Relaxed crystal structures

Mg5Ni8O13 (P3), relaxed in r2SCAN+U:
{"group": "P3", "cell": {"a": 10.683, "c": 7.253}, "sites": [["Ni", "1a", 0, 0, 0], ["Ni", "3d", 0.0771, 0.3075, 0.0023], ["Ni", "3d", 0.1549, 0.6156, 0.0001], ["Ni", "3d", 0.9231, 0.6923, 0.0008], ["Mg", "3d", 0.8472, 0.3842, 0.0022], ["Ni", "1c", "2/3", "1/3", 0.3366], ["Ni", "3d", 0.7442, 0.6415, 0.3353], ["Ni", "3d", 0.8207, 0.9484, 0.335], ["Mg", "3d", 0.5923, 0.0282, 0.3331], ["Mg", "3d", 0.5137, 0.7178, 0.3326], ["Ni", "1b", "1/3", "2/3", 0.6643], ["Mg", "3d", 0.4099, 0.9745, 0.6678], ["Ni", "3d", 0.488, 0.2818, 0.6686], ["Mg", "3d", 0.2571, 0.358, 0.6698], ["Ni", "3d", 0.18, 0.0512, 0.6677], ["O", "1a", 0, 0, 0.5015], ["O", "3d", 0.0781, 0.3089, 0.5018], ["O", "3d", 0.1518, 0.615, 0.4991], ["O", "3d", 0.9231, 0.692, 0.5017], ["O", "3d", 0.8467, 0.3851, 0.5019], ["O", "1c", "2/3", "1/3", 0.8373], ["O", "3d", 0.7429, 0.6409, 0.8352], ["O", "3d", 0.8203, 0.9485, 0.8345], ["O", "3d", 0.5888, 0.0257, 0.834], ["O", "3d", 0.5131, 0.7182, 0.8329], ["O", "1b", "1/3", "2/3", 0.169], ["O", "3d", 0.411, 0.9747, 0.1683], ["O", "3d", 0.4877, 0.2823, 0.1679], ["O", "3d", 0.2566, 0.3589, 0.1675], ["O", "3d", 0.1791, 0.0516, 0.1684]]}

Mg8Ni5O14 (P-1), relaxed in r2SCAN+U:
{"group": "P-1", "cell": {"a": 6.575, "b": 6.653, "c": 6.574, "alpha": 72.95, "beta": 72.59, "gamma": 71.85}, "sites": [["Ni", "2i", 0.35, 0.2175, 0.927], ["Mg", "2i", 0.9259, 0.3457, 0.2153], ["Mg", "2i", 0.206, 0.93, 0.3463], ["Mg", "2i", 0.2806, 0.5749, 0.1427], ["Ni", "2i", 0.1406, 0.2803, 0.5785], ["Mg", "2i", 0.582, 0.1367, 0.278], ["Ni", "1h", 0.5, 0.5, 0.5], ["O", "2i", 0.3562, 0.8791, 0.0403], ["O", "2i", 0.053, 0.3347, 0.8864], ["O", "2i", 0.8815, 0.0369, 0.3415], ["O", "2i", 0.2531, 0.2494, 0.236], ["O", "2i", 0.4583, 0.1802, 0.6199], ["O", "2i", 0.6069, 0.457, 0.1791], ["O", "2i", 0.1786, 0.6049, 0.46]]}

Mg16Ni21O40 (C2/m), relaxed in r2SCAN+U:
{"group": "I2/m", "cell": {"a": 5.892, "b": 5.912, "c": 41.644, "beta": 90.12}, "sites": [["Ni", "2c", 0.5, 0.5, 0], ["Ni", "2d", 0.5, 0, 0], ["Ni", "2b", 0, 0.5, 0], ["Ni", "8j", 0.2505, 0.2496, 0.0495], ["Ni", "8j", 0.7494, 0.25, 0.0497], ["Ni", "4i", -0.0005, 0, 0.0995], ["Ni", "4i", 0.4993, 0, 0.0992], ["Mg", "4i", 0.5039, 0, 0.5991], ["Ni", "8j", 0.2535, 0.2551, 0.1486], ["Mg", "8j", 0.7389, 0.2564, 0.1481], ["Mg", "4i", 0.0006, 0, 0.1998], ["Mg", "4i", -0.0031, 0, 0.6997], ["Mg", "4i", 0.4975, 0, 0.1995], ["Mg", "4i", 0.5004, 0, 0.6991], ["Ni", "4e", 0.25, 0.25, 0.25], ["Mg", "4f", 0.75, 0.25, 0.25], ["O", "8j", 0.2751, 0.2748, -0.0001], ["O", "4i", 0.0007, 0, 0.0548], ["O", "4i", -0.0003, 0, 0.545], ["O", "4i", 0.4995, 0, 0.0494], ["O", "4i", 0.5006, 0, 0.5496], ["O", "8j", 0.2255, 0.2241, 0.0991], ["O", "8j", 0.7745, 0.2251, 0.0989], ["O", "4i", -0.0029, 0, 0.1462], ["O", "4i", -0.0023, 0, 0.6512], ["O", "4i", 0.4997, 0, 0.1491], ["O", "4i", 0.4949, 0, 0.6486], ["O", "8j", 0.2473, 0.2482, 0.1994], ["O", "8j", 0.7512, 0.2477, 0.1993], ["O", "4i", -0.0021, 0, 0.2502], ["O", "4i", 0.5019, 0, 0.2501]]}

Mg2NiO3 (P63/mmc), relaxed in r2SCAN+U:
{"group": "P6_3/mmc", "cell": {"a": 2.966, "c": 29.198}, "sites": [["O", "2a", 0, 0, 0], ["Mg", "4f", "1/3", "2/3", 0.0416], ["O", "4f", "2/3", "1/3", 0.0832], ["Mg", "4e", 0, 0, 0.1248], ["O", "4f", "1/3", "2/3", 0.1655], ["Ni", "4f", "2/3", "1/3", 0.2071], ["O", "2b", 0, 0, 0.25]]}

Mg2Ni3O5 (P21/m), relaxed in r2SCAN+U:
{"group": "P2_1/m", "cell": {"a": 5.115, "b": 19.581, "c": 7.794, "beta": 109.12}, "sites": [["O", "2a", 0, 0, 0], ["O", "4f", 0.5999, -0.0002, 0.1985], ["O", "4f", 0.2006, -0.0002, 0.3995], ["Mg", "4f", 0.33, 0.0622, -0.0009], ["Mg", "4f", 0.936, 0.0618, 0.2027], ["Ni", "4f", 0.5344, 0.0615, 0.4001], ["Ni", "4f", 0.1334, 0.0621, 0.5996], ["Mg", "4f", 0.7297, 0.0629, 0.7982], ["O", "4f", 0.6653, 0.1233, 0.0014], ["O", "4f", 0.2665, 0.1234, 0.1998], ["O", "4f", 0.867, 0.1238, 0.4], ["O", "4f", 0.466, 0.1241, 0.5996], ["O", "4f", 0.0646, 0.124, 0.8004], ["Ni", "4f", -0.0024, 0.1862, 0.0008], ["Mg", "4f", 0.5983, 0.1843, 0.2008], ["Ni", "4f", 0.2012, 0.1861, 0.4003], ["Ni", "4f", 0.8001, 0.186, 0.6], ["Ni", "4f", 0.3981, 0.186, 0.801], ["O", "2e", 0.3333, 0.25, 0.0028], ["O", "2e", 0.9288, 0.25, 0.2007], ["O", "2e", 0.5346, 0.25, 0.3986], ["O", "2e", 0.134, 0.25, 0.6006], ["O", "2e", 0.7315, 0.25, 0.8003]]}

Mg13Ni10O24 (P-1), relaxed in r2SCAN+U:
{"group": "P-1", "cell": {"a": 8.357, "b": 8.376, "c": 7.831, "alpha": 74.43, "beta": 57.78, "gamma": 90.03}, "sites": [["Ni", "1d", 0.5, 0, 0], ["Ni", "1c", 0, 0.5, 0], ["Mg", "1e", 0.5, 0.5, 0], ["Ni", "2i", 0.247, 0.2472, 0.0017], ["Mg", "2i", 0.2463, 0.7531, -0.0005], ["Mg", "2i", 0.0792, 0.9189, 0.3279], ["Ni", "2i", 0.5896, 0.9173, 0.3313], ["Ni", "2i", 0.0811, 0.4154, 0.3366], ["Ni", "2i", 0.5839, 0.4164, 0.3336], ["Mg", "2i", 0.8365, 0.1629, 0.3263], ["Mg", "2i", 0.8324, 0.6732, 0.33], ["Mg", "2i", 0.336, 0.1679, 0.3295], ["Mg", "2i", 0.3355, 0.667, 0.3312], ["O", "2i", 0.2759, 0.0008, -0.0008], ["O", "2i", 0.0009, 0.2769, -0.0014], ["O", "2i", 0.5016, 0.2528, 0.0006], ["O", "2i", 0.2443, 0.5005, 0.0005], ["O", "2i", 0.8253, 0.9135, 0.3502], ["O", "2i", 0.3386, 0.9188, 0.3195], ["O", "2i", 0.8341, 0.416, 0.3314], ["O", "2i", 0.335, 0.4192, 0.3305], ["O", "2i", 0.0807, 0.1655, 0.3338], ["O", "2i", 0.0839, 0.6692, 0.3302], ["O", "2i", 0.5873, 0.1676, 0.3303], ["O", "2i", 0.5831, 0.6664, 0.3329]]}

Mg10Ni9O21 (P-3c1), relaxed in r2SCAN+U:
{"group": "P-3c1", "cell": {"a": 5.128, "c": 33.066}, "sites": [["Ni", "2b", 0, 0, 0], ["Mg", "4d", "1/3", "2/3", 0], ["O", "12g", 0.3349, 0.0004, 0.0364], ["Ni", "12g", 0.3303, 0.3318, 0.0732], ["O", "4c", 0, 0, 0.1089], ["O", "4d", "1/3", "2/3", 0.1105], ["O", "4d", "2/3", "1/3", 0.111], ["Mg", "12g", 0.3419, 0.0085, 0.1463], ["O", "12g", 0.2965, 0.3193, 0.1817], ["Ni", "4c", 0, 0, 0.2134], ["Mg", "4d", "1/3", "2/3", 0.2225], ["O", "6f", 0.2786, 0, 0.25]]}

Mg9Ni8O18 (P321), relaxed in r2SCAN+U:
{"group": "P321", "cell": {"a": 5.13, "c": 28.697}, "sites": [["O", "3e", 0.3332, 0, 0], ["Ni", "6g", 0.3335, 0.3335, 0.0437], ["O", "2c", 0, 0, 0.0861], ["O", "2d", "1/3", "2/3", 0.086], ["O", "2d", "2/3", "1/3", 0.086], ["Mg", "6g", 0.3322, 0, 0.1275], ["O", "6g", 0.3357, 0.3357, 0.1695], ["Ni", "2c", 0, 0, 0.2113], ["Mg", "2d", "1/3", "2/3", 0.2125], ["Mg", "2d", "2/3", "1/3", 0.2125], ["O", "6g", 0.3343, 0.0004, 0.2539], ["Ni", "6g", 0.33, 0.3315, 0.2964], ["O", "2c", 0, 0, 0.3375], ["O", "2d", "1/3", "2/3", 0.3392], ["O", "2d", "2/3", "1/3", 0.3399], ["Mg", "6g", 0.342, 0.0085, 0.3806], ["O", "6g", 0.2965, 0.3193, 0.4213], ["Ni", "2c", 0, 0, 0.4578], ["Mg", "2d", "1/3", "2/3", 0.4684], ["O", "3f", 0.2785, 0, 0.5]]}
